Relaxed crystal structures

Y5Se3 (Pnma), relaxed in r2SCAN:
{"group": "Pnma", "cell": {"a": 11.428, "b": 8.743, "c": 7.794}, "sites": [["Y", "4c", 0.0017, 0.25, 0.0178], ["Y", "4c", 0.2208, 0.25, 0.3347], ["Y", "4c", 0.3035, 0.25, 0.8479], ["Y", "8d", 0.0727, 0.0591, 0.6735], ["Se", "4c", 0.4759, 0.25, 0.114], ["Se", "8d", 0.1728, 0.5047, 0.0559]]}

Sc5Te3 (Pnma), relaxed in r2SCAN:
{"group": "Pnma", "cell": {"a": 10.98, "b": 8.713, "c": 7.682}, "sites": [["Sc", "4c", 0.0051, 0.25, 0.0195], ["Sc", "4c", 0.2303, 0.25, 0.3321], ["Sc", "4c", 0.2919, 0.25, 0.844], ["Sc", "8d", 0.064, 0.0647, 0.6867], ["Te", "4c", 0.4739, 0.25, 0.1065], ["Te", "8d", 0.1746, 0.5092, 0.0692]]}

Sc5S3 (Pnma), relaxed in r2SCAN:
{"group": "Pnma", "cell": {"a": 11.3, "b": 7.151, "c": 7.109}, "sites": [["Sc", "4c", -0.0004, 0.25, 0.0205], ["Sc", "4c", 0.2063, 0.25, 0.3305], ["Sc", "4c", 0.3168, 0.25, 0.8313], ["Sc", "8d", 0.0961, 0.0285, 0.6797], ["S", "4c", 0.501, 0.25, 0.0472], ["S", "8d", 0.1832, 0.4991, 0.0359]]}

Y5Te3 (Pnma), relaxed in r2SCAN:
{"group": "Pnma", "cell": {"a": 11.747, "b": 9.291, "c": 8.147}, "sites": [["Y", "4c", 0.0033, 0.25, 0.0188], ["Y", "4c", 0.2263, 0.25, 0.3333], ["Y", "4c", 0.2955, 0.25, 0.8437], ["Y", "8d", 0.0656, 0.0618, 0.6814], ["Te", "4c", 0.4726, 0.25, 0.1101], ["Te", "8d", 0.1738, 0.507, 0.0668]]}

La (P63/mmc), no spin, relaxed in r2SCAN:
{"group": "P6_3/mmc", "cell": {"a": 3.822, "c": 6.006}, "sites": [["La", "2c", "1/3", "2/3", 0.25]]}

La5Te3 (Pnma), relaxed in r2SCAN:
{"group": "Pnma", "cell": {"a": 12.433, "b": 9.887, "c": 8.44}, "sites": [["La", "4c", 0.0006, 0.25, 0.0183], ["La", "4c", 0.2296, 0.25, 0.3307], ["La", "4c", 0.2883, 0.25, 0.8458], ["La", "8d", 0.0611, 0.0554, 0.6967], ["Te", "4c", 0.4777, 0.25, 0.0961], ["Te", "8d", 0.176, 0.5075, 0.0719]]}
